Relaxed structures from a DFT study of these cases:
- an O vacancy with added F near the interface of amorphous HfO2 on amorphous In3GaZn2O8
- an O vacancy near the interface of amorphous HfO2 on amorphous In3GaZn2O8

They can include metastable forms and reference structures, such as a clean host or a free molecule. Learned potentials proposed many of the starting structures, and made any amorphous part.

A periodic cell (FGa10Hf40In30O159Zn20, net moment 1 μB), relaxed in r2SCAN:
260
Lattice="11 0 0 0 11 0 0 0 26.6804" pbc="T T T"
O 4.33 5.727 0.317
In 1.719 9.262 0.29
O 5.066 10.981 0.495
Ga 0.826 4.079 0.739
O 3.477 8.255 0.712
O 10.486 5.379 0.878
In 9.613 1.826 0.958
Zn 5.059 1.855 1.075
O 0.405 7.767 1.114
O 6.981 5.287 1.423
Zn 6.898 7.389 1.421
O 7.41 9.649 1.469
O 8.848 7.334 1.56
In 9.622 9.374 1.808
O 0.551 2.613 1.894
O 0.708 10.191 1.926
O 1.928 5.035 1.992
In 4.846 9.504 1.978
In 1.835 0.956 2.092
In 3.662 6.484 2.11
Zn 7.23 0.38 2.341
In 8.87 5.26 2.323
O 3.554 2.158 2.401
Ga 0.737 6.457 2.409
O 9.238 0.389 2.479
O 6.397 2.237 2.518
Zn 5.931 4.096 2.486
O 9.114 3.192 2.746
O 5.384 7.599 2.75
O 3.131 10.403 2.97
Zn 3.018 3.783 3.325
O 2.128 7.326 3.295
O 4.587 5.008 3.475
O 5.792 10.676 3.563
O 10.513 5.882 3.655
Zn 4.291 0.884 3.802
In 1.567 9.226 3.783
O 10.284 9.064 3.9
Zn 7.751 2.416 3.964
In 10.964 3.428 3.97
O 0.706 1.293 4.22
O 7.885 5.617 4.221
In 9.975 0.114 4.528
In 5.766 6.574 4.665
In 9.246 7.362 4.693
O 1.85 3.863 4.849
O 8.026 0.674 4.945
O 7.28 8.076 4.902
O 3.53 1.389 5.446
In 6.655 9.929 5.36
O 7.046 3.082 5.663
O 9.78 3.67 5.652
O 3.869 6.889 5.75
Ga 8.073 4.648 5.841
O 1.887 9.167 5.847
In 1.559 1.377 6.195
In 2.611 5.248 6.231
O 6.304 5.471 6.35
O 4.756 9.714 6.385
O 10.74 0.106 6.523
O 9.89 7.998 6.562
Ga 3.414 8.431 6.628
Zn 5.483 3.575 6.848
Ga 4.255 0.442 6.857
In 7.643 1.44 6.954
Zn 0.322 9.22 6.983
O 7.497 10.367 7.23
O 5.576 1.568 7.418
O 8.794 5.369 7.43
O 0.994 5.583 7.448
O 3.8 4.178 7.51
In 10.543 4.031 7.677
O 2.72 0.409 7.849
O 0.853 2.35 7.94
Ga 9.126 7.112 7.936
O 9.075 2.34 8.106
Zn 6.451 6.039 8.146
O 2.986 8.103 8.451
In 10.347 0.61 8.565
O 6.358 4.057 8.789
O 7.529 7.595 8.761
O 0.54 9.767 8.888
Zn 1.387 6.698 8.988
In 7.045 9.721 9.122
O 10.381 7.045 9.288
Zn 5.416 1.322 9.414
Zn 2.118 2.072 9.383
In 2.651 9.984 9.448
In 4.352 4.453 9.545
O 4.918 10.4 9.619
O 7.279 1.165 9.733
In 8.021 3.351 9.775
O 10.035 4.274 9.812
O 5.329 6.402 9.753
O 9.091 10.042 9.752
O 4.002 2.456 9.915
O 2.677 5.646 10.183
Ga 10.529 8.8 10.28
O 10.453 1.239 10.525
In 3.731 7.398 10.608
O 2.306 0.536 10.756
Ga 9.786 5.934 10.799
O 1.292 7.897 10.754
In 6.984 7.081 11.024
O 1.657 3.027 11.191
O 7.99 5.28 11.182
O 6.598 9.108 11.16
In 8.564 0.577 11.262
O 9.15 7.682 11.352
In 10.62 3.07 11.618
O 3.482 9.158 11.619
Ga 5.103 10.141 11.585
O 8.508 2.705 11.791
Zn 0.762 0.396 11.857
In 3.563 1.962 11.958
O 4.043 4.093 12.113
In 2.051 4.872 12.074
O 10.841 9.694 12.087
O 10.871 5.269 12.19
O 5.424 0.903 12.256
O 5.269 6.818 12.471
In 1.384 8.345 12.801
Zn 8.1 4.253 12.914
O 8.062 10.7 13.04
In 9.141 8.811 13.118
O 10.823 1.516 13.173
Ga 4.995 5.16 13.222
O 2.254 6.484 13.468
O 2.621 1.008 13.593
O 5.192 9.862 13.68
O 6.421 4.16 13.766
O 1.23 3.912 13.944
O 10.69 7.567 13.945
Zn 5.81 8.029 13.937
O 7.679 7.728 14.052
Hf 6.369 0.417 14.193
Zn 3.377 10.371 14.348
O 9.255 4.665 14.415
Hf 0.09 5.651 14.389
Zn 9.788 0.743 14.698
Hf 1.201 2.058 14.689
O 2.252 8.779 14.732
O 4.341 5.308 14.992
O 5.22 1.958 15.084
O 8.086 0.427 15.399
Hf 3.115 6.949 15.39
O 0.483 10.96 15.404
Zn 8.354 6.699 15.464
O 10.445 2.446 15.692
Hf 5.842 3.913 15.726
O 4.884 7.971 15.663
O 1.528 5.82 15.973
O 2.51 2.453 16.225
O 5.85 10.773 16.172
O 7.515 2.812 16.342
O 7 5.462 16.33
O 10.034 5.987 16.285
O 3.118 10.765 16.309
Hf 9.268 3.903 16.409
Hf 1.37 9.749 16.656
Hf 4.348 1.243 16.82
O 7.645 7.89 17.053
Hf 5.799 8.934 17.169
Hf 7.788 0.934 17.309
O 2.52 7.821 17.335
O 4.815 3.45 17.414
O 10.817 8.319 17.376
O 0.079 4.11 17.642
Hf 0.638 6.445 17.711
O 9.476 10.7 17.655
Hf 1.95 3.331 17.913
O 8.554 4.649 18.22
O 5.935 1.239 18.326
O 9.213 2.074 18.285
Hf 7.129 6.115 18.251
Hf 9.054 8.829 18.318
O 5.33 7.344 18.408
O 4.495 9.845 18.51
O 7.222 10.002 18.498
O 1.287 10.674 18.477
O 3.355 1.906 18.652
O 2.177 5.156 18.756
O 0.883 2.119 19.128
Hf 10.47 0.566 19.243
Hf 3.581 8.114 19.344
F 5.935 4.908 19.369
Hf 5.195 2.909 19.457
Hf 9.998 3.674 19.457
O 10.658 5.874 19.521
O 8.349 7.199 19.466
O 1.469 7.699 19.742
O 10.003 9.483 19.99
Hf 5.901 10.641 20.017
Hf 2.489 0.664 20.06
O 6.852 2.592 20.451
O 4.559 1.073 20.672
O 9.821 1.935 20.727
O 8.682 4.537 20.725
Hf 1.508 5.76 20.665
O 3.621 6.562 20.651
O 2.729 9.699 20.703
O 5.097 9.017 20.915
O 0.643 0.174 21.004
O 0.462 3.985 21.041
O 4.294 3.719 21.11
Hf 9.287 6.365 21.154
Hf 0.703 9.072 21.193
O 7.346 10.686 21.346
O 2.308 1.923 21.683
O 0.093 6.981 21.894
Hf 7.493 3.529 22.036
Hf 0.322 2.133 22.096
O 8.024 7.632 22.079
Hf 4.373 5.515 22.249
O 6.391 5.233 22.356
O 2.243 5.637 22.547
Hf 4.146 2.155 22.647
Hf 3.906 9.136 22.588
Hf 8.208 9.552 22.649
O 1.963 8.566 22.806
O 10.222 9.402 22.783
O 4.191 0.041 23.08
O 8.824 5.354 23.076
O 6.189 2.361 23.218
O 8.909 2.614 23.276
O 4.803 7.369 23.267
O 4.025 4.042 23.614
O 0.606 0.668 23.726
O 0.449 3.246 23.809
Hf 7.24 6.614 23.807
Hf 1.339 6.881 23.843
O 7.263 8.675 24.238
O 8.62 10.933 24.227
O 3.214 1.835 24.541
Hf 9.736 4.191 24.541
Hf 7.523 1.702 24.677
Hf 10.502 10.242 24.697
O 3.758 9.197 24.831
O 6.127 0.196 24.904
O 10.914 5.908 24.886
O 5.741 5.779 24.982
O 2.8 6.301 25.038
O 0.586 8.501 25.236
Hf 4.119 0.116 25.256
Hf 1.177 1.871 25.289
O 8.029 3.524 25.465
O 8.384 6.297 25.477
Hf 3.858 4.298 25.595
Hf 4.478 7.38 25.602
Hf 7.271 9.898 26.081
O 10.839 0.546 26.204
O 10.588 3.101 26.178
O 9.277 9.15 26.202
O 5.289 3.118 26.327
O 2.158 3.512 26.27
Zn 6.745 4.68 26.304
Hf 10.017 7.114 26.35
O 2.382 0.306 26.485
O 6.059 8.265 26.526
O 7.932 0.964 26.613

A periodic cell (FGa10Hf40In30O159Zn20, charge +1), relaxed in r2SCAN:
260
Lattice="11 0 0 0 11 0 0 0 26.6804" pbc="T T T"
O 4.34 5.731 0.328
In 1.718 9.254 0.283
O 5.07 10.988 0.512
Ga 0.835 4.075 0.745
O 3.473 8.256 0.725
O 10.503 5.384 0.902
In 9.624 1.822 0.96
Zn 5.068 1.86 1.078
O 0.396 7.78 1.129
O 6.993 5.289 1.431
Zn 6.902 7.386 1.428
O 7.417 9.645 1.48
O 8.851 7.333 1.587
In 9.623 9.376 1.807
O 0.573 2.608 1.913
O 0.711 10.198 1.933
In 1.866 0.948 2.034
O 1.935 5.037 1.994
In 4.855 9.499 1.975
In 3.659 6.49 2.113
Zn 7.225 0.394 2.306
In 8.877 5.255 2.333
O 3.566 2.154 2.411
Ga 0.733 6.451 2.407
O 9.238 0.391 2.486
O 6.412 2.25 2.519
Zn 5.928 4.101 2.473
O 9.132 3.189 2.76
O 5.382 7.598 2.764
O 3.133 10.401 2.966
Zn 3.022 3.785 3.31
O 2.122 7.324 3.298
O 4.594 5.008 3.475
O 5.793 10.688 3.558
O 10.513 5.895 3.665
Zn 4.274 0.87 3.816
In 1.562 9.227 3.759
O 10.282 9.074 3.906
Zn 7.753 2.412 3.968
In 10.98 3.405 3.975
O 0.697 1.283 4.246
O 7.892 5.617 4.23
In 9.965 0.117 4.527
In 5.769 6.57 4.666
In 9.244 7.361 4.681
O 1.856 3.888 4.825
O 7.283 8.081 4.89
O 8.022 0.672 4.951
In 6.648 9.931 5.345
O 3.515 1.368 5.461
O 9.791 3.656 5.646
O 7.055 3.076 5.67
O 3.859 6.888 5.736
Ga 8.082 4.639 5.844
O 1.874 9.187 5.823
In 1.551 1.298 6.213
In 2.615 5.242 6.229
O 6.309 5.473 6.347
O 4.749 9.704 6.362
O 10.713 0.074 6.525
O 9.892 7.968 6.553
Ga 3.397 8.433 6.61
Ga 4.253 0.423 6.873
Zn 5.49 3.57 6.854
In 7.637 1.428 6.966
Zn 0.315 9.196 6.98
O 7.48 10.354 7.219
O 5.571 1.559 7.411
O 8.803 5.346 7.43
O 3.811 4.185 7.505
O 1.002 5.562 7.45
In 10.553 4.01 7.675
O 2.716 0.359 7.855
O 0.855 2.318 7.931
Ga 9.133 7.088 7.935
O 9.082 2.325 8.096
Zn 6.441 6.031 8.147
O 2.966 8.089 8.417
In 10.338 0.59 8.57
O 6.358 4.047 8.786
O 7.535 7.577 8.75
O 0.528 9.752 8.877
Zn 1.406 6.698 8.982
In 7.04 9.697 9.112
O 10.394 7.032 9.282
Zn 5.418 1.313 9.418
Zn 2.109 2.041 9.386
In 4.348 4.441 9.55
In 2.643 9.935 9.471
O 4.935 10.389 9.601
O 7.285 1.169 9.716
O 9.081 10.034 9.74
In 8.025 3.345 9.77
O 10.038 4.257 9.804
O 5.326 6.392 9.755
O 3.994 2.441 9.9
O 2.675 5.639 10.188
Ga 10.523 8.791 10.274
O 10.449 1.225 10.525
O 2.299 0.514 10.75
In 3.745 7.358 10.678
O 1.308 7.917 10.744
Ga 9.791 5.92 10.791
In 6.989 7.065 11.027
O 6.601 9.089 11.15
O 1.655 3.01 11.184
O 7.994 5.267 11.172
In 8.556 0.57 11.259
O 9.154 7.67 11.338
In 10.618 3.056 11.624
O 3.497 9.159 11.594
Ga 5.116 10.135 11.575
O 8.505 2.696 11.784
Zn 0.76 0.385 11.863
In 3.561 1.947 11.95
O 4.048 4.083 12.095
In 2.047 4.849 12.079
O 10.828 9.684 12.078
O 5.427 0.896 12.238
O 10.871 5.256 12.181
O 5.253 6.808 12.463
In 1.363 8.333 12.803
Zn 8.096 4.241 12.912
O 8.05 10.684 13.029
In 9.128 8.799 13.109
O 10.819 1.505 13.174
Ga 4.987 5.145 13.222
O 2.265 6.481 13.446
O 2.618 0.998 13.584
O 5.19 9.857 13.669
O 6.417 4.155 13.762
O 1.227 3.901 13.938
O 10.677 7.552 13.936
Zn 5.804 8.024 13.937
O 7.67 7.69 14.021
Hf 6.366 0.412 14.195
Zn 3.375 10.363 14.348
O 9.255 4.644 14.41
Hf 0.079 5.636 14.388
Zn 9.791 0.737 14.71
Hf 1.202 2.046 14.693
O 2.248 8.771 14.719
O 4.335 5.3 14.987
O 5.216 1.951 15.079
O 8.084 0.416 15.393
Hf 3.111 6.945 15.385
O 0.487 10.955 15.403
Zn 8.343 6.695 15.463
O 10.449 2.44 15.695
Hf 5.84 3.905 15.726
O 4.881 7.965 15.66
O 1.519 5.819 15.961
O 2.51 2.447 16.225
O 5.848 10.767 16.169
O 7.512 2.802 16.338
O 6.998 5.454 16.33
O 10.025 5.978 16.279
O 3.117 10.755 16.306
Hf 9.264 3.894 16.412
Hf 1.369 9.742 16.663
Hf 4.345 1.236 16.82
O 7.642 7.886 17.049
Hf 5.794 8.928 17.171
Hf 7.785 0.926 17.308
O 2.514 7.816 17.329
O 4.817 3.443 17.414
O 10.813 8.311 17.375
O 0.075 4.109 17.644
Hf 0.633 6.437 17.707
O 9.474 10.695 17.656
Hf 1.946 3.325 17.915
O 8.55 4.643 18.224
O 5.934 1.232 18.327
O 9.209 2.07 18.284
Hf 7.125 6.109 18.251
Hf 9.051 8.824 18.319
O 5.326 7.338 18.407
O 4.491 9.84 18.512
O 7.218 9.995 18.498
O 1.285 10.67 18.479
O 3.353 1.902 18.654
O 2.173 5.152 18.755
O 0.88 2.115 19.132
Hf 10.466 0.562 19.244
Hf 3.58 8.109 19.349
F 5.934 4.901 19.373
Hf 5.194 2.902 19.458
Hf 9.993 3.671 19.459
O 10.655 5.872 19.524
O 8.343 7.195 19.467
O 1.47 7.697 19.747
O 10.003 9.478 19.991
Hf 5.899 10.635 20.018
Hf 2.487 0.66 20.062
O 6.85 2.583 20.456
O 4.557 1.066 20.676
O 9.816 1.932 20.731
O 8.683 4.535 20.736
Hf 1.507 5.757 20.666
O 3.619 6.555 20.654
O 2.725 9.697 20.711
O 5.091 9.01 20.918
O 0.64 0.173 21.007
O 0.461 3.981 21.045
O 4.3 3.712 21.119
Hf 9.285 6.366 21.153
Hf 0.701 9.069 21.196
O 7.341 10.679 21.353
O 2.309 1.919 21.688
O 0.091 6.979 21.9
Hf 7.488 3.521 22.037
Hf 0.323 2.131 22.091
O 8.02 7.631 22.087
Hf 4.373 5.508 22.25
O 6.391 5.23 22.365
Hf 4.146 2.149 22.65
O 2.242 5.632 22.553
Hf 3.903 9.133 22.59
Hf 8.201 9.549 22.659
O 1.959 8.564 22.815
O 10.215 9.403 22.792
O 4.199 0.036 23.091
O 8.827 5.357 23.089
O 6.189 2.358 23.233
O 8.902 2.613 23.288
O 4.795 7.369 23.279
O 4.024 4.037 23.623
O 0.607 0.664 23.73
O 0.445 3.24 23.817
Hf 7.243 6.608 23.81
Hf 1.339 6.875 23.844
O 8.615 10.929 24.248
O 7.261 8.668 24.254
O 3.21 1.824 24.548
Hf 9.733 4.19 24.545
Hf 7.521 1.705 24.689
Hf 10.502 10.243 24.697
O 3.745 9.198 24.848
O 6.128 0.194 24.921
O 10.915 5.907 24.9
O 5.742 5.781 24.989
O 2.798 6.299 25.053
O 0.584 8.499 25.245
Hf 4.123 0.114 25.262
Hf 1.178 1.878 25.283
O 8.041 3.517 25.49
O 8.382 6.294 25.497
Hf 3.863 4.302 25.601
Hf 4.478 7.38 25.602
Hf 7.275 9.893 26.087
O 10.846 0.549 26.211
O 10.598 3.109 26.197
O 9.281 9.148 26.219
O 5.297 3.126 26.339
O 2.17 3.502 26.283
Zn 6.757 4.69 26.305
Hf 10.018 7.11 26.358
O 2.389 0.308 26.516
O 7.931 0.96 26.639
O 6.048 8.274 26.551

A periodic cell (FGa10Hf40In30O159Zn20, charge +1), relaxed in r2SCAN:
260
Lattice="11 0 0 0 11 0 0 0 26.6804" pbc="T T T"
O 4.346 5.686 0.29
In 1.748 9.235 0.262
O 5.077 10.997 0.491
Ga 0.852 4.065 0.746
O 3.492 8.231 0.698
O 10.52 5.367 0.894
In 9.623 1.811 0.954
Zn 5.07 1.866 1.069
O 0.433 7.75 1.112
O 7.019 5.265 1.411
Zn 6.912 7.352 1.419
O 8.862 7.309 1.517
O 7.446 9.647 1.469
In 9.622 9.364 1.786
O 0.587 2.589 1.903
In 4.88 9.484 1.933
O 0.713 10.185 1.894
In 1.881 0.936 2.01
O 1.949 5.026 1.992
In 3.677 6.468 2.075
Zn 7.227 0.394 2.291
In 8.898 5.253 2.333
O 3.579 2.141 2.417
Ga 0.757 6.439 2.414
O 9.244 0.388 2.482
O 6.442 2.255 2.49
Zn 5.946 4.102 2.478
O 5.397 7.583 2.744
O 9.153 3.187 2.765
O 3.141 10.386 2.917
Zn 3.04 3.778 3.309
O 2.148 7.323 3.282
O 4.609 5.004 3.468
O 5.794 10.68 3.538
O 10.512 5.923 3.659
In 1.554 9.225 3.708
Zn 4.254 0.829 3.825
O 10.27 9.066 3.88
Zn 7.757 2.421 3.965
In 10.996 3.371 3.986
O 7.894 5.619 4.229
O 0.702 1.263 4.254
In 9.955 0.107 4.517
In 5.766 6.579 4.661
In 9.246 7.366 4.693
O 1.857 3.931 4.8
O 7.287 8.09 4.885
O 8.015 0.683 4.952
In 6.645 9.939 5.338
O 3.505 1.337 5.476
O 9.798 3.662 5.646
O 7.05 3.099 5.667
O 3.839 6.913 5.686
O 1.856 9.292 5.763
Ga 8.091 4.653 5.851
In 1.547 1.187 6.232
In 2.592 5.276 6.217
O 6.318 5.514 6.365
O 4.749 9.716 6.35
O 10.675 0.052 6.52
Ga 3.362 8.47 6.539
O 9.909 7.954 6.567
Ga 4.263 0.426 6.903
Zn 5.499 3.606 6.855
In 7.622 1.443 6.963
Zn 0.337 9.184 6.993
O 7.454 10.371 7.229
O 5.56 1.594 7.435
O 8.824 5.339 7.438
O 3.815 4.231 7.485
O 1.024 5.536 7.512
In 10.568 3.991 7.68
O 2.741 0.326 7.91
O 0.856 2.276 7.932
Ga 9.151 7.072 7.953
O 9.065 2.345 8.093
Zn 6.392 6.083 8.173
O 2.842 8.101 8.278
In 10.308 0.596 8.557
O 6.34 4.11 8.8
O 7.541 7.575 8.768
O 0.498 9.779 8.878
Zn 1.478 6.727 9.013
In 7.026 9.694 9.125
O 10.405 7.037 9.311
Zn 5.403 1.34 9.444
Zn 2.15 1.959 9.36
In 4.317 4.498 9.513
In 2.65 9.807 9.527
O 4.982 10.403 9.636
O 7.275 1.227 9.742
In 7.999 3.366 9.781
O 10.014 4.267 9.817
O 5.279 6.455 9.836
O 9.049 10.051 9.755
O 3.992 2.499 9.935
O 2.68 5.638 10.295
Ga 10.503 8.808 10.258
O 10.413 1.252 10.498
O 2.328 0.471 10.744
O 1.341 8.009 10.719
Ga 9.786 5.923 10.815
In 6.995 7.07 11.027
In 3.781 7.195 11.148
O 1.651 2.969 11.23
O 7.987 5.266 11.234
O 6.666 9.116 11.227
In 8.534 0.59 11.277
O 9.142 7.667 11.358
In 10.59 3.075 11.595
O 3.545 9.157 11.612
Ga 5.153 10.153 11.603
Zn 0.738 0.391 11.781
O 8.47 2.72 11.816
In 3.552 1.946 11.97
O 10.79 9.699 12.059
In 2.064 4.777 12.17
O 10.901 5.274 12.189
O 5.442 0.952 12.254
O 4.07 4.055 12.311
O 5.377 6.748 12.607
In 1.319 8.352 12.787
Zn 7.978 4.208 12.974
O 10.759 1.488 13.094
In 9.111 8.815 13.11
O 8.143 10.79 13.136
O 2.522 6.577 13.297
Ga 5.016 5.103 13.453
O 2.606 0.989 13.602
O 5.203 9.909 13.639
O 10.68 7.535 13.9
O 1.186 3.907 13.998
Zn 5.853 8.098 13.997
O 6.489 4.298 14.137
Hf 6.289 0.542 14.246
O 7.714 7.82 14.194
Zn 3.371 10.327 14.336
O 9.28 4.571 14.397
Hf 10.996 5.627 14.381
Zn 9.618 0.655 14.559
Hf 1.086 1.972 14.615
O 2.162 8.797 14.684
O 5.226 2.092 15.186
O 4.375 5.418 15.195
O 0.328 10.922 15.318
Hf 3.087 7.03 15.383
O 7.952 0.532 15.483
O 10.288 2.375 15.59
Zn 8.288 6.833 15.675
O 4.808 8.093 15.652
O 1.466 5.906 15.893
Hf 5.831 4.074 16.149
O 5.649 10.796 16.076
O 2.222 2.225 16.249
Hf 9.298 3.844 16.339
O 9.975 5.965 16.311
O 3.011 10.702 16.28
O 7.508 2.911 16.478
O 7.277 5.502 16.647
Hf 1.243 9.79 16.633
Hf 4.184 1.264 16.767
O 7.45 8.051 17.144
Hf 5.666 9.107 17.169
O 4.193 3.454 17.265
O 2.389 7.898 17.303
Hf 7.757 1.054 17.388
O 10.674 8.344 17.358
O 0.028 4.103 17.6
Hf 0.58 6.477 17.669
O 9.425 10.794 17.709
Hf 2.049 3.342 17.861
O 5.831 1.361 18.179
O 9.198 2.247 18.306
O 5.068 7.447 18.313
Hf 8.954 8.896 18.337
O 6.066 4.46 18.452
Hf 6.716 6.331 18.523
O 7.139 10.161 18.524
O 1.204 10.716 18.471
O 4.401 9.978 18.554
O 3.292 1.855 18.676
O 2.086 5.213 18.721
O 0.882 2.196 19.177
Hf 10.452 0.595 19.271
Hf 3.388 8.247 19.305
Hf 5.153 2.956 19.364
O 8.35 7.197 19.424
Hf 10.231 3.657 19.526
O 10.613 5.815 19.469
O 1.32 7.758 19.688
O 9.927 9.548 20.009
Hf 2.457 0.698 20.119
Hf 5.866 10.728 20.097
O 6.753 2.448 20.437
O 8.558 4.504 20.378
F 5.967 6.16 20.45
Hf 1.508 5.833 20.649
O 3.476 6.718 20.606
O 4.475 1.075 20.72
O 2.645 9.714 20.718
O 9.794 1.988 20.775
O 5.063 9.097 20.923
O 0.591 0.199 21.035
O 4.275 3.78 20.998
O 0.449 4.027 21.133
Hf 9.263 6.281 21.085
Hf 0.625 9.084 21.216
O 7.318 10.654 21.425
O 2.281 1.962 21.734
O 0.068 6.962 21.843
Hf 7.6 3.403 21.931
Hf 4.508 5.566 22.049
O 8.056 7.555 22.08
Hf 0.297 2.116 22.178
O 6.476 5.006 22.534
O 2.325 5.648 22.492
Hf 4.169 2.203 22.627
Hf 3.885 9.126 22.59
Hf 8.183 9.477 22.684
O 1.935 8.554 22.803
O 10.206 9.376 22.805
O 8.937 5.204 22.903
O 4.14 0.051 23.092
O 6.242 2.287 23.157
O 4.81 7.339 23.213
O 8.972 2.535 23.286
O 4.118 4.107 23.527
O 0.621 0.652 23.746
Hf 7.315 6.485 23.777
Hf 1.4 6.83 23.809
O 0.484 3.244 23.853
O 7.274 8.567 24.273
O 8.615 10.863 24.259
Hf 7.539 1.671 24.648
O 3.266 1.905 24.553
Hf 9.735 4.203 24.558
Hf 10.512 10.216 24.712
O 3.791 9.185 24.823
O 6.142 0.153 24.888
O 10.998 5.87 24.888
O 5.825 5.825 25.027
O 2.842 6.283 25.03
Hf 4.141 0.126 25.229
O 0.605 8.475 25.239
Hf 1.19 1.875 25.303
O 8.027 3.489 25.44
O 8.536 6.132 25.365
Hf 3.86 4.275 25.513
Hf 4.526 7.357 25.574
Hf 7.289 9.871 26.072
O 10.848 0.534 26.213
O 10.594 3.093 26.196
O 9.299 9.107 26.2
O 5.293 3.108 26.299
O 2.175 3.507 26.271
Zn 6.725 4.606 26.312
Hf 10.083 7.087 26.338
O 2.398 0.303 26.473
O 7.939 0.943 26.614
O 6.043 8.29 26.587
